Relaxed structures from a DFT study of an O vacancy holding one H in amorphous In-Ga-Zn oxide (In:Ga:Zn = 1:3:6)

They can include metastable forms and reference structures, such as a clean host or a free molecule. Learned potentials proposed many of the starting structures, and made any amorphous part.

A periodic cell (Ga21HIn7O83Zn42, charge -1), relaxed in HSE06:
154
Lattice="12.4301 0 0 0 12.4301 0 0 0 12.4301" pbc="T T T"
Ga 8.171 9.567 0.149
O 0.557 4.291 0.257
Zn 3.299 1.495 0.449
Zn 6.247 6.858 0.433
Ga 3.634 8.786 0.356
Zn 5.585 11.483 0.363
Zn 5.128 4.097 0.932
O 3.483 5.205 0.924
O 7.535 11.157 0.901
O 5.033 9.781 1.042
Ga 8.803 0.047 1.154
Zn 11.383 3.396 1.165
Zn 11.238 8.561 1.332
O 4.426 0.233 1.446
Ga 1.933 4.328 1.431
O 9.335 8.991 1.402
O 11.504 6.542 1.473
Zn 9.576 5.879 1.676
O 0.674 9.904 1.686
O 2.513 2.647 1.828
O 2.759 8.136 1.81
O 10.607 12.204 1.814
O 7.849 1.223 2.143
O 9.674 3.909 2.059
O 5.682 6.387 2.17
Zn 5.95 1.068 2.303
O 5.751 3.043 2.429
Zn 0.058 11.554 2.519
Zn 7.92 3.139 2.595
O 1.626 0.213 2.817
In 3.58 6.461 2.8
O 12.28 2.908 2.873
O 1.647 5.385 2.929
Zn 5.15 9.44 2.897
Zn 0.138 6.781 3.102
Ga 1.841 9.279 3.103
Ga 1.372 1.967 3.169
O 8.429 6.644 3.209
Zn 3.479 12.154 3.166
O 11.156 8.304 3.414
In 9.069 8.726 3.465
Ga 6.476 7.169 3.596
O 3.421 10.27 3.646
Zn 10.255 0.08 3.741
Zn 10.592 3.318 3.732
O 6.99 9.015 3.797
O 4.591 7.849 4.035
O 5.01 0.696 4.131
In 4.687 2.979 4.225
O 1.513 7.766 4.182
O 0.603 10.412 4.214
O 7.526 3.83 4.378
O 4.066 4.963 4.428
O 9.631 1.774 4.482
O 9.77 10.72 4.49
O 2.492 2.596 4.582
O 12.024 0.54 4.685
Zn 2.113 4.52 4.658
O 10.539 4.846 4.951
In 8.51 5.526 5.057
In 11.408 9.384 5.162
Zn 3.84 9.221 5.274
O 6.683 6.639 5.364
Ga 0.839 11.834 5.375
Zn 8.015 2.372 5.46
O 9.368 8.218 5.7
O 2.412 0.078 5.934
Ga 5.613 0.531 5.882
O 7.468 0.39 5.99
Zn 10.848 1.399 5.966
O 0.903 5.12 5.963
Zn 4.966 5.861 5.958
Zn 1.401 7.013 6.009
Zn 7.178 8.517 5.969
Zn 8.714 11.2 6.014
O 5.407 2.367 6.167
Ga 11.685 4.473 6.319
Zn 2.208 2.034 6.491
O 12.15 8.013 6.603
O 5.315 8.999 6.586
O 2.625 9.586 6.818
O 12.266 10.924 6.759
O 3.268 6.511 6.858
O 11.427 2.811 7.049
O 8.679 5.744 7.131
O 9.876 0.115 7.184
O 7.801 10.001 7.224
In 10.274 7.153 7.286
O 5.009 11.964 7.292
O 8.272 2.673 7.377
Zn 3.069 11.46 7.384
O 3.282 3.558 7.478
O 5.674 5.016 7.628
Zn 3.923 8.185 7.649
Zn 0.84 9.386 7.571
Ga 8.241 0.908 7.735
Ga 5.112 3.292 7.769
O 11.126 5.3 7.902
Zn 5.963 10.308 7.885
Ga 0.463 2.139 8.105
Ga 2.91 5.22 8.212
Ga 11.277 11.741 8.159
Zn 9.234 4.078 8.312
Zn 7.121 6.052 8.385
O 1.359 6.183 8.726
O 7.336 0.044 8.983
O 12.339 0.541 9.008
O 10.47 10.375 8.961
O 6.878 7.876 9.071
In 8.56 9.348 9.058
Zn 5.18 0.079 9.314
O 5.206 2.219 9.33
Ga 12.348 5.161 9.287
O 9.94 7.788 9.265
O 3.083 11.865 9.312
O 3.433 8.225 9.441
O 0.733 9.053 9.427
H 9.89 2.789 9.52
O 0.496 3.443 9.468
O 8.278 5.134 9.727
O 5.439 10.138 9.82
O 3.524 4.847 9.922
Ga 1.753 7.62 9.911
Zn 3.421 10.103 10.02
Zn 11.33 9.071 10.108
Zn 1.482 0.132 10.261
Zn 3.482 2.998 10.372
Ga 5.873 8.451 10.517
Zn 9.672 6.352 10.606
O 11.523 5.887 10.689
Zn 7.881 12.003 10.76
O 8.534 10.213 10.896
Zn 9.605 2.225 11.015
Ga 6.083 2.063 11.071
O 5.988 0.217 11.236
O 2.196 1.753 11.194
Zn 0.557 2.851 11.312
O 7.704 2.816 11.437
Ga 7.693 4.675 11.427
Zn 3.537 5.956 11.496
O 1.798 6.946 11.582
O 4.625 7.621 11.712
O 0.403 11.764 11.715
O 9.32 0.419 11.827
O 2.594 9.907 11.781
O 7.11 8.248 11.926
O 11.852 8.925 11.935
O 4.658 2.683 12.018
O 6.053 5.138 11.997
O 11.3 2.204 12.066
Zn 11.293 0.256 12.271
O 8.892 5.764 12.296
Zn 0.116 6.261 12.274
Ga 0.824 10.064 12.252

A periodic cell (Ga21HIn7O83Zn42, charge +1), relaxed in r2SCAN:
154
Lattice="12.4301 0 0 0 12.4301 0 0 0 12.4301" pbc="T T T"
Ga 8.175 9.535 0.042
O 0.601 4.308 0.24
Zn 5.649 11.465 0.201
Ga 3.698 8.757 0.287
Zn 3.404 1.502 0.443
Zn 6.324 6.834 0.395
Zn 5.221 4.055 0.766
O 3.588 5.177 0.837
O 5.106 9.772 0.903
O 7.548 11.091 0.878
Zn 11.334 3.389 0.992
O 9.416 8.967 1.245
Ga 8.866 12.356 1.201
Zn 11.331 8.587 1.33
O 4.564 0.221 1.365
Ga 2.016 4.327 1.38
O 11.56 6.567 1.495
Zn 9.628 5.928 1.745
O 0.71 9.893 1.723
O 2.615 2.662 1.805
O 2.859 8.148 1.797
O 10.669 12.098 1.87
O 9.7 3.931 2.041
O 5.978 3.025 2.211
O 5.825 6.372 2.156
Zn 6.075 1.002 2.252
O 7.982 1.103 2.276
Zn 8.002 3.092 2.416
Zn 0.139 11.615 2.522
O 12.262 2.806 2.632
O 1.755 0.216 2.712
In 3.73 6.434 2.711
Zn 5.24 9.514 2.771
O 1.765 5.434 2.864
Zn 0.26 6.791 3.034
Ga 1.387 1.961 3.084
Ga 1.993 9.322 3.078
Zn 3.603 12.216 3.076
O 8.538 6.68 3.33
In 9.049 8.87 3.285
O 11.064 8.293 3.463
O 7.012 9.062 3.533
Zn 10.719 3.269 3.639
Ga 6.526 7.248 3.613
O 3.582 10.33 3.631
Zn 10.248 12.422 3.779
O 4.647 7.862 4.01
O 5.094 0.803 4.105
In 5.256 3.163 4.177
O 1.431 7.867 4.169
O 0.836 10.485 4.216
O 7.443 3.665 4.364
O 4.157 4.911 4.378
O 12.089 0.468 4.548
O 9.795 1.748 4.478
O 2.171 2.603 4.615
Zn 2.2 4.494 4.559
O 9.803 10.607 4.552
O 10.506 4.613 5.036
In 8.499 5.369 5.048
In 11.669 9.418 5.052
Zn 8.155 2.169 5.323
O 6.646 6.522 5.317
Zn 4.071 9.255 5.251
Ga 0.913 11.901 5.394
Ga 5.59 0.619 5.903
Zn 11.074 1.432 5.904
O 0.965 5.196 5.85
Zn 1.468 7.046 5.943
Zn 4.948 5.812 5.965
O 7.449 0.51 6.058
O 5.363 2.438 6.193
Zn 8.85 10.742 6.197
O 2.17 0.342 6.331
Ga 11.819 4.442 6.295
Zn 1.894 2.272 6.496
Zn 7.196 7.904 6.644
O 12.135 8.011 6.574
O 5.514 9 6.658
O 2.746 9.612 6.745
O 12.349 10.89 6.726
O 12.233 2.669 6.849
O 8.979 8.806 6.784
O 3.302 6.5 6.852
O 8.619 6.102 7.006
O 10.059 0.205 7.106
O 8.445 2.836 7.262
O 4.973 12.054 7.338
H 7.573 3.241 7.389
In 10.355 7.181 7.429
Zn 3.052 11.465 7.385
O 3.053 3.516 7.513
Zn 0.942 9.364 7.532
O 5.744 4.897 7.602
Zn 4.009 8.191 7.621
Ga 8.316 0.568 7.749
Ga 4.904 3.278 7.766
O 11.132 5.187 7.877
Zn 5.972 10.419 7.911
O 7.835 11.062 7.857
Ga 11.373 11.741 8.114
Ga 2.805 5.238 8.2
Zn 7.231 5.826 8.465
Zn 9.585 3.709 8.696
O 1.298 6.229 8.695
Ga 11.666 2.34 8.753
O 6.946 7.782 8.903
In 8.694 9.371 8.938
O 12.366 0.613 8.973
O 10.577 10.447 9.027
O 5.172 2.177 9.263
Ga 12.346 5.18 9.329
O 2.997 11.819 9.337
Zn 4.803 0.16 9.389
O 10.052 7.804 9.417
O 3.45 8.165 9.389
O 0.796 9.09 9.385
O 8.191 1.088 9.47
O 0.557 3.464 9.469
O 8.471 4.96 9.715
O 3.557 4.841 9.847
O 5.425 10.058 9.784
Ga 1.764 7.635 9.911
Zn 3.429 10.035 9.994
Zn 11.418 9.146 10.156
Zn 1.449 0.189 10.275
Zn 3.528 3.027 10.412
Ga 5.956 8.387 10.415
Zn 9.714 6.448 10.742
Zn 7.983 12.001 10.655
Zn 9.517 1.998 10.843
O 11.524 5.825 10.759
O 8.44 10.204 10.784
Ga 6.245 2.01 10.914
O 6.029 0.143 10.995
O 2.265 1.756 11.203
Zn 0.668 2.88 11.34
Zn 3.615 5.956 11.419
O 7.8 2.787 11.543
Ga 7.807 4.635 11.464
O 1.859 6.922 11.564
O 4.7 7.588 11.652
O 0.442 11.791 11.742
O 11.284 2.219 11.845
O 7.228 8.131 11.784
O 2.631 9.893 11.758
O 9.398 0.303 11.909
O 4.797 2.603 11.912
O 6.124 5.15 11.851
O 11.983 8.883 11.939
Zn 11.329 0.274 12.296
Zn 0.177 6.288 12.287
Ga 0.891 10.096 12.289
O 8.931 5.78 12.357

A periodic cell (Ga21HIn7O83Zn42, charge +1), relaxed in HSE06:
154
Lattice="12.4301 0 0 0 12.4301 0 0 0 12.4301" pbc="T T T"
Ga 8.175 9.547 0.038
Zn 5.647 11.476 0.217
O 0.612 4.295 0.253
Ga 3.704 8.761 0.294
Zn 3.398 1.508 0.449
Zn 6.325 6.824 0.384
Zn 5.222 4.048 0.773
O 3.594 5.177 0.843
O 5.101 9.778 0.91
O 7.551 11.106 0.858
Zn 11.345 3.362 1.004
O 9.411 8.993 1.246
Ga 8.87 12.361 1.194
Zn 11.315 8.57 1.308
O 4.567 0.229 1.373
Ga 2.027 4.332 1.385
O 11.563 6.563 1.481
O 0.731 9.906 1.734
O 2.605 2.666 1.81
Zn 9.632 5.902 1.751
O 2.876 8.143 1.804
O 10.664 12.11 1.869
O 9.705 3.913 2.04
O 5.977 3.022 2.225
O 5.829 6.379 2.153
Zn 6.072 1.004 2.289
O 7.983 1.091 2.27
Zn 8.013 3.068 2.447
Zn 0.148 11.619 2.541
O 12.255 2.787 2.646
O 1.76 0.224 2.735
In 3.749 6.43 2.705
Zn 5.248 9.487 2.773
O 1.785 5.442 2.863
Zn 0.264 6.779 3.023
Ga 1.388 1.966 3.088
Ga 2.007 9.32 3.075
Zn 3.609 12.209 3.084
O 8.547 6.666 3.347
In 9.058 8.849 3.275
O 11.062 8.27 3.445
O 7.03 9.039 3.534
Zn 10.705 3.254 3.646
Ga 6.545 7.228 3.611
O 3.592 10.318 3.633
Zn 10.226 12.42 3.778
O 4.654 7.848 4.006
O 5.109 0.794 4.122
In 5.298 3.186 4.185
O 1.405 7.884 4.171
O 0.851 10.485 4.226
O 7.452 3.672 4.361
O 4.169 4.903 4.372
O 9.774 1.745 4.504
O 9.836 10.569 4.522
O 12.062 0.437 4.556
O 2.136 2.606 4.626
Zn 2.213 4.488 4.553
O 10.509 4.622 5.028
In 11.715 9.375 5.009
In 8.508 5.359 5.076
O 6.651 6.503 5.308
Zn 4.079 9.242 5.251
Zn 8.18 2.228 5.421
Ga 0.892 11.892 5.408
O 0.958 5.182 5.836
Ga 5.59 0.641 5.919
Zn 11.06 1.406 5.913
Zn 1.463 7.024 5.932
Zn 4.952 5.809 5.963
O 7.435 0.582 6.128
O 5.316 2.451 6.181
Zn 8.951 10.675 6.2
O 2.144 0.337 6.34
Ga 11.814 4.437 6.287
Zn 1.895 2.271 6.503
Zn 7.227 7.896 6.622
O 12.137 8.006 6.56
O 5.516 8.956 6.657
O 12.348 10.874 6.735
O 12.203 2.665 6.848
O 9.016 8.794 6.799
O 2.756 9.608 6.752
O 3.304 6.484 6.857
O 8.611 6.172 6.998
O 10.044 0.131 7.083
O 8.403 3.179 7.169
H 7.542 3.601 7.288
O 4.979 12.046 7.333
In 10.37 7.191 7.437
Zn 3.053 11.473 7.381
O 3.056 3.513 7.535
Zn 0.944 9.356 7.525
O 5.771 4.885 7.6
Zn 3.995 8.177 7.627
Ga 8.302 0.4 7.766
Ga 4.911 3.28 7.77
O 7.82 10.978 7.816
O 11.139 5.205 7.859
Zn 5.945 10.381 7.897
Ga 11.377 11.721 8.118
Ga 2.808 5.234 8.209
Zn 7.233 5.862 8.481
Ga 11.645 2.339 8.747
Zn 9.546 3.744 8.658
O 1.301 6.215 8.699
O 6.951 7.809 8.927
O 12.341 0.612 8.97
In 8.695 9.345 8.954
O 10.559 10.452 9.041
O 5.16 2.175 9.263
Ga 12.341 5.173 9.312
O 2.992 11.814 9.335
Zn 4.801 0.149 9.386
O 8.22 1.059 9.419
O 10.063 7.801 9.418
O 3.434 8.161 9.392
O 0.788 9.069 9.374
O 0.534 3.458 9.463
O 8.47 5 9.729
O 5.406 10.062 9.778
O 3.561 4.844 9.851
Ga 1.756 7.625 9.911
Zn 3.411 10.028 10
Zn 11.423 9.148 10.156
Zn 1.444 0.195 10.273
Zn 3.525 3.024 10.405
Ga 5.961 8.414 10.433
O 11.531 5.814 10.746
Zn 9.723 6.425 10.739
Zn 7.977 12.015 10.677
Zn 9.522 1.988 10.82
O 8.408 10.204 10.772
Ga 6.22 2.019 10.911
O 6.03 0.156 10.99
O 2.258 1.762 11.201
Zn 0.658 2.885 11.335
Zn 3.613 5.966 11.422
O 7.793 2.788 11.476
Ga 7.81 4.634 11.463
O 1.852 6.913 11.558
O 4.701 7.6 11.65
O 0.448 11.794 11.748
O 11.285 2.214 11.844
O 7.217 8.15 11.803
O 2.626 9.882 11.767
O 9.397 0.307 11.904
O 4.788 2.606 11.914
O 6.131 5.136 11.862
O 11.983 8.914 11.944
Zn 11.33 0.276 12.3
Zn 0.178 6.256 12.278
Ga 0.895 10.107 12.306
O 8.923 5.774 12.364

A periodic cell (Ga21HIn7O83Zn42, charge +1), relaxed in r2SCAN:
154
Lattice="12.4301 0 0 0 12.4301 0 0 0 12.4301" pbc="T T T"
Ga 8.211 9.551 0.12
O 0.618 4.389 0.262
Zn 5.613 11.475 0.296
Zn 6.33 6.827 0.407
Ga 3.696 8.801 0.36
Zn 3.38 1.497 0.477
Zn 5.171 4.087 0.831
O 7.591 11.212 0.75
O 3.542 5.197 0.893
O 5.112 9.786 1.035
Ga 8.873 0.088 1.1
Zn 11.453 3.611 1.198
O 4.531 0.237 1.43
Zn 11.273 8.594 1.365
O 9.348 8.955 1.395
Ga 1.996 4.339 1.455
O 11.514 6.529 1.499
Zn 9.57 5.946 1.677
O 0.676 9.892 1.688
O 2.526 2.637 1.812
O 2.798 8.165 1.807
O 10.655 12.153 1.77
O 9.703 3.962 2.072
O 5.751 6.37 2.149
O 7.95 1.202 2.19
Zn 6.048 1.045 2.286
O 5.923 3.051 2.268
Zn 7.972 3.169 2.451
Zn 0.127 11.582 2.513
O 1.721 0.206 2.781
O 12.306 2.947 2.823
In 3.638 6.469 2.761
O 1.712 5.421 2.931
Zn 5.211 9.486 2.901
Zn 0.203 6.812 3.08
Ga 1.902 9.313 3.097
Zn 3.578 12.209 3.133
Ga 1.365 1.95 3.177
O 8.466 6.626 3.247
O 11.179 8.296 3.431
In 9.092 8.745 3.482
Ga 6.493 7.185 3.593
Zn 10.287 0.041 3.687
Zn 10.658 3.299 3.715
O 3.495 10.323 3.657
O 7.011 9.028 3.806
O 4.621 7.851 4.02
O 5.112 0.774 4.148
In 5.224 3.185 4.24
O 1.551 7.794 4.175
O 0.696 10.427 4.217
O 7.413 3.753 4.362
O 4.139 4.938 4.423
O 9.74 1.736 4.453
O 9.789 10.718 4.468
O 12.088 0.522 4.562
Zn 2.186 4.479 4.612
O 2.249 2.581 4.671
O 10.496 4.666 5.095
In 8.492 5.47 5.056
In 11.466 9.398 5.16
Zn 8.132 2.294 5.335
Zn 3.883 9.214 5.255
O 6.676 6.608 5.356
Ga 0.853 11.848 5.384
O 9.338 8.28 5.754
Ga 5.63 0.582 5.933
Zn 11.009 1.426 5.913
O 0.954 5.102 5.944
Zn 1.417 6.988 5.95
Zn 4.945 5.919 5.969
Zn 7.233 8.504 6
Zn 8.751 11.166 6.003
O 7.507 0.433 6.074
O 5.453 2.412 6.23
O 2.115 0.292 6.329
Ga 11.797 4.357 6.356
Zn 1.9 2.217 6.544
O 12.18 7.962 6.59
O 5.351 8.952 6.574
O 12.291 10.847 6.718
O 2.671 9.617 6.793
O 3.232 6.482 6.859
O 12.095 2.602 6.999
O 10.012 0.087 7.071
O 8.62 5.838 7.116
O 8.767 2.719 7.151
In 10.321 7.122 7.26
O 7.763 10.117 7.28
Zn 3.049 11.46 7.387
O 5.011 12.003 7.354
Ga 8.46 0.991 7.648
O 3.053 3.448 7.579
O 5.565 4.984 7.647
Zn 3.941 8.159 7.629
Zn 0.893 9.33 7.55
Ga 4.939 3.271 7.777
O 11.096 5.142 7.915
Zn 5.896 10.278 7.886
Ga 11.322 11.651 8.116
Zn 9.189 4.246 8.186
Ga 2.817 5.203 8.211
Zn 7.032 6.024 8.396
O 1.278 6.153 8.742
Ga 11.514 2.204 8.912
O 10.492 10.294 8.9
O 12.327 0.5 8.986
O 6.863 7.849 9.041
In 8.58 9.27 9.014
O 7.943 0.754 9.319
O 5.127 2.155 9.283
O 9.98 7.729 9.258
O 3.006 11.809 9.332
Zn 4.862 0.069 9.4
Ga 12.292 5.149 9.371
O 3.436 8.16 9.414
O 0.761 9.062 9.416
O 0.357 3.395 9.598
O 8.306 5.111 9.689
O 5.412 10.12 9.803
O 3.482 4.836 9.911
Ga 1.742 7.597 9.902
Zn 3.377 10.027 10.003
Zn 11.348 9.053 10.114
Zn 1.445 0.149 10.256
Zn 9.278 1.915 10.27
Zn 3.532 3.005 10.396
Ga 5.879 8.435 10.505
Zn 9.639 6.396 10.65
O 11.478 5.887 10.766
O 8.606 10.177 10.848
Zn 7.899 11.917 10.789
Ga 6.142 2 10.94
O 5.981 0.138 11.081
O 2.292 1.702 11.194
O 7.764 2.777 11.272
Zn 0.85 2.946 11.428
Ga 7.724 4.627 11.394
Zn 3.564 5.971 11.474
H 10.92 2.405 11.582
O 1.826 6.963 11.584
O 4.656 7.613 11.713
O 0.415 11.71 11.675
O 9.422 0.486 11.782
O 2.638 9.916 11.793
O 6.071 5.14 11.896
O 7.159 8.23 11.879
O 11.895 8.85 11.935
O 4.754 2.626 11.97
Zn 11.297 0.136 12.246
O 11.595 2.151 12.231
Ga 0.861 10.024 12.25
O 8.854 5.766 12.309
Zn 0.131 6.381 12.29

A periodic cell (Ga21HIn7O83Zn42, charge +1), relaxed in HSE06:
154
Lattice="12.4301 0 0 0 12.4301 0 0 0 12.4301" pbc="T T T"
Ga 8.199 9.55 0.126
O 0.623 4.381 0.27
Zn 5.609 11.481 0.306
Zn 6.305 6.82 0.402
Ga 3.696 8.802 0.358
Zn 3.386 1.502 0.475
O 7.587 11.215 0.741
Zn 5.177 4.077 0.827
O 3.551 5.195 0.889
O 5.103 9.787 1.034
Ga 8.869 0.081 1.099
Zn 11.462 3.573 1.198
O 4.536 0.244 1.437
Ga 2.008 4.345 1.45
Zn 11.254 8.6 1.357
O 9.332 8.971 1.406
O 11.52 6.547 1.494
Zn 9.58 5.935 1.667
O 0.695 9.908 1.703
O 2.521 2.642 1.803
O 2.815 8.165 1.812
O 10.644 12.153 1.774
O 9.712 3.956 2.065
O 7.95 1.19 2.189
O 5.744 6.384 2.155
Zn 6.044 1.053 2.319
O 5.933 3.059 2.285
Zn 7.989 3.148 2.454
Zn 0.14 11.584 2.549
O 1.727 0.215 2.804
O 12.304 2.928 2.825
In 3.647 6.471 2.756
O 1.735 5.424 2.923
Zn 5.199 9.468 2.897
Zn 0.209 6.819 3.071
Ga 1.908 9.311 3.1
Zn 3.583 12.207 3.138
Ga 1.378 1.96 3.171
O 8.468 6.624 3.246
O 11.168 8.309 3.425
In 9.089 8.738 3.484
Ga 6.496 7.182 3.595
Zn 10.262 0.03 3.688
Zn 10.656 3.299 3.711
O 3.497 10.318 3.661
O 7.014 9.016 3.808
O 4.619 7.842 4.025
O 5.12 0.775 4.163
O 1.545 7.795 4.167
O 0.7 10.413 4.239
In 5.278 3.219 4.252
O 7.438 3.758 4.368
O 4.155 4.931 4.423
O 9.742 1.737 4.455
O 9.777 10.705 4.476
O 12.063 0.479 4.564
Zn 2.199 4.478 4.606
O 2.225 2.584 4.675
In 8.502 5.484 5.05
O 10.487 4.659 5.096
In 11.458 9.394 5.149
O 6.681 6.601 5.349
Zn 3.884 9.215 5.259
Zn 8.153 2.304 5.357
Ga 0.835 11.834 5.401
O 9.345 8.268 5.745
Ga 5.64 0.593 5.938
Zn 11.01 1.41 5.91
O 0.941 5.104 5.914
Zn 1.405 6.983 5.941
Zn 4.942 5.928 5.968
Zn 7.227 8.501 5.99
Zn 8.749 11.17 6.015
O 7.51 0.436 6.089
O 5.463 2.423 6.226
O 2.088 0.286 6.34
Ga 11.796 4.36 6.346
Zn 1.903 2.216 6.542
O 12.168 7.965 6.574
O 5.342 8.94 6.582
O 12.267 10.839 6.727
O 2.665 9.623 6.796
O 3.229 6.482 6.86
O 12.081 2.608 6.99
O 10.008 0.088 7.082
O 8.627 5.845 7.103
O 8.757 2.717 7.171
In 10.319 7.13 7.252
O 7.768 10.097 7.281
O 5.015 12.005 7.345
Zn 3.051 11.47 7.388
Zn 0.88 9.328 7.542
O 3.061 3.454 7.578
O 5.562 4.989 7.649
Zn 3.916 8.163 7.634
Ga 8.463 0.992 7.658
Ga 4.943 3.278 7.771
O 11.103 5.156 7.899
Zn 5.898 10.272 7.878
Ga 11.314 11.652 8.127
Zn 9.2 4.259 8.172
Ga 2.832 5.208 8.214
Zn 7.038 6.026 8.397
O 1.289 6.146 8.739
Ga 11.518 2.206 8.9
O 10.472 10.323 8.937
O 12.323 0.502 8.983
In 8.583 9.271 9.014
O 6.88 7.85 9.057
O 9.98 7.74 9.235
O 7.932 0.741 9.318
O 5.133 2.162 9.275
O 3.009 11.804 9.333
Zn 4.861 0.071 9.393
Ga 12.297 5.153 9.351
O 3.413 8.163 9.416
O 0.742 9.044 9.403
O 0.346 3.402 9.594
O 8.309 5.106 9.682
O 5.409 10.109 9.794
O 3.485 4.838 9.911
Ga 1.728 7.596 9.9
Zn 3.382 10.024 10.015
Zn 11.348 9.062 10.117
Zn 1.448 0.154 10.259
Zn 9.262 1.895 10.277
Zn 3.551 3.004 10.391
Ga 5.896 8.443 10.512
Zn 9.648 6.384 10.625
O 11.492 5.907 10.738
O 8.563 10.159 10.845
Zn 7.895 11.912 10.796
Ga 6.145 1.994 10.932
O 5.972 0.14 11.077
O 2.296 1.715 11.189
O 7.757 2.779 11.263
Zn 0.849 2.951 11.417
Ga 7.737 4.626 11.389
Zn 3.553 5.982 11.47
H 10.937 2.409 11.55
O 1.815 6.959 11.577
O 4.654 7.622 11.703
O 0.424 11.724 11.688
O 9.419 0.477 11.786
O 2.63 9.908 11.798
O 6.093 5.13 11.908
O 7.145 8.232 11.902
O 11.888 8.892 11.945
O 4.765 2.621 11.966
O 11.593 2.152 12.209
Zn 11.297 0.138 12.262
O 8.88 5.749 12.293
Zn 0.126 6.358 12.284
Ga 0.862 10.042 12.269

A periodic cell (Ga21HIn7O83Zn42, charge +1), relaxed in r2SCAN:
154
Lattice="12.4301 0 0 0 12.4301 0 0 0 12.4301" pbc="T T T"
Ga 8.137 9.543 0.143
O 0.487 4.278 0.218
Ga 3.631 8.8 0.322
Zn 5.602 11.493 0.297
Zn 6.218 6.834 0.424
Zn 3.312 1.469 0.471
Zn 5.118 4.076 0.846
O 3.462 5.158 0.855
Zn 11.279 3.382 1.043
O 5.04 9.789 0.976
O 7.476 11.089 0.964
Zn 11.248 8.568 1.344
Ga 8.817 12.319 1.322
O 4.488 0.231 1.44
Ga 1.891 4.298 1.383
O 9.348 9.009 1.384
O 11.487 6.538 1.471
Zn 9.565 5.905 1.672
O 0.65 9.845 1.673
O 2.438 2.607 1.752
O 2.758 8.133 1.762
O 10.679 12.132 1.865
O 9.623 3.914 2.036
O 5.695 6.295 2.149
Zn 6.015 0.995 2.326
O 7.916 1.119 2.31
O 5.885 3.017 2.271
Zn 7.922 3.102 2.466
Zn 0.113 11.542 2.471
O 12.212 2.825 2.704
In 3.572 6.441 2.736
O 1.696 0.169 2.8
Zn 5.192 9.49 2.84
O 1.644 5.374 2.88
Ga 1.316 1.924 3.129
Zn 0.167 6.791 3.069
Ga 1.888 9.288 3.065
O 8.432 6.617 3.21
Zn 3.56 12.209 3.206
O 11.149 8.293 3.435
In 9.066 8.734 3.459
Ga 6.444 7.178 3.56
O 3.473 10.296 3.619
Zn 10.637 3.311 3.662
Zn 10.36 0.073 3.761
O 6.983 9.018 3.757
O 4.595 7.848 3.964
O 1.555 7.768 4.126
O 5.149 0.72 4.196
In 5.181 3.175 4.241
O 0.664 10.406 4.192
O 7.37 3.719 4.406
O 4.118 4.951 4.405
O 9.734 1.763 4.47
O 2.367 2.596 4.522
O 9.773 10.767 4.522
O 12.137 0.577 4.629
Zn 2.164 4.494 4.596
O 10.464 4.715 5.005
In 8.448 5.473 5.028
In 11.431 9.447 5.139
Zn 3.891 9.207 5.218
O 6.656 6.624 5.323
Ga 0.926 11.846 5.31
Zn 8.147 2.3 5.398
O 9.294 8.315 5.723
O 0.922 5.204 5.845
Zn 10.973 1.451 5.939
Zn 4.942 5.915 5.946
Zn 1.431 7.064 5.933
O 2.46 0.119 5.962
Ga 5.659 0.583 5.992
Zn 7.227 8.534 5.959
Zn 8.749 11.256 6.065
O 5.322 2.393 6.249
O 7.529 0.533 6.273
Zn 2.505 2.062 6.33
Ga 11.778 4.445 6.255
O 5.363 8.986 6.548
O 12.158 8.031 6.567
O 12.363 10.937 6.738
O 12.121 2.7 6.784
O 3.255 6.536 6.822
O 2.676 9.582 6.772
O 10.027 0.126 7.117
O 8.606 5.909 7.088
O 8.918 2.78 7.173
In 10.306 7.18 7.219
O 7.761 10.154 7.298
O 3.184 3.616 7.406
Zn 3.088 11.421 7.36
O 5.041 12.01 7.422
Zn 0.894 9.367 7.537
O 5.67 5.021 7.61
Zn 3.965 8.184 7.622
Ga 8.585 1.117 7.818
Ga 5.002 3.347 7.819
O 11.085 5.194 7.836
Zn 5.899 10.265 7.917
H 1.993 1.596 7.991
Zn 9.19 4.348 8.148
Ga 11.333 11.682 8.134
Ga 2.835 5.269 8.17
Ga 0.513 2.079 8.313
Zn 7.054 6.086 8.408
O 1.27 6.189 8.668
O 10.47 10.355 8.947
In 8.57 9.294 9.019
O 12.304 0.51 9.06
O 6.852 7.889 9.057
O 9.964 7.748 9.235
O 5.163 2.195 9.301
Ga 12.284 5.169 9.275
O 2.973 11.8 9.308
Zn 4.828 0.092 9.421
O 3.403 8.145 9.392
O 0.744 9.079 9.4
O 0.434 3.45 9.502
O 8.373 1.054 9.573
O 8.295 5.085 9.702
O 5.363 10.123 9.82
O 3.496 4.834 9.856
Ga 1.706 7.597 9.885
Zn 3.345 10.008 9.975
Zn 11.337 9.053 10.087
Zn 1.448 0.066 10.345
Zn 3.441 3.03 10.435
Ga 5.872 8.458 10.533
Zn 9.641 6.398 10.632
O 11.47 5.865 10.687
Zn 7.946 11.997 10.739
O 8.399 10.191 10.844
Ga 6.116 2.048 10.995
O 6.02 0.173 11.052
Zn 9.373 1.993 11.106
O 2.169 1.732 11.178
Zn 0.535 2.816 11.348
Ga 7.675 4.695 11.43
Zn 3.535 5.952 11.447
O 1.768 6.901 11.543
O 7.675 2.842 11.562
O 4.607 7.614 11.69
O 2.563 9.906 11.749
O 0.376 11.752 11.776
O 11.155 2.211 11.879
O 5.993 5.152 11.885
O 7.127 8.187 11.911
O 11.841 8.865 11.907
O 9.317 0.247 12.023
O 4.668 2.616 11.971
Ga 0.798 10.022 12.245
Zn 11.262 0.24 12.311
O 8.862 5.795 12.294
Zn 0.084 6.269 12.266
